Relaxed crystal structures

MgCdGe (P-62m), relaxed in r2SCAN:
{"group": "P-62m", "cell": {"a": 7.142, "c": 4.193}, "sites": [["Mg", "3f", 0.4041, 0, 0], ["Cd", "3g", 0.7383, 0, 0.5], ["Ge", "1a", 0, 0, 0], ["Ge", "2d", "1/3", "2/3", 0.5]]}
